Relaxed structures: Au5Sn with Pd on 4 of 20 Au sites and In on 2 of 4 Sn sites

The cell and atoms relaxed within their starting symmetry. The learned potential PET-MAD chose the sites of any additives.

The crystal (Au16In2Pd4Sn2), relaxed in r2SCAN:
24
Lattice="7.5875 0.0927 -0.1268 0.8222 7.5309 -0.0943 3.3366 3.0553 7.3505" pbc="T T T"
Au 6.448 1.31 -0.105
Sn 7.922 4.071 -0.042
Au 5.296 3.75 1.089
Pd 6.851 6.291 1.143
Au 1.93 7.411 1.11
Au 2.535 2.474 1.152
Au 4.811 1.118 2.299
Au 7.546 2.364 2.34
Au 4.183 6.091 2.353
Pd 1.567 4.871 2.482
Au 6.458 4.7 3.541
Sn 7.981 7.235 3.517
In 3.773 3.447 3.605
Au 3.057 8.429 3.582
Pd 6.838 9.505 4.659
Au 8.666 3.337 4.756
Au 5.289 7.086 4.804
Au 2.722 5.748 4.976
Pd 9.12 8.215 5.903
Au 7.549 5.728 6.028
Au 4.172 9.489 6.016
Au 5.017 4.337 6.052
In 8.026 10.469 7.108
Au 6.433 8.109 7.219
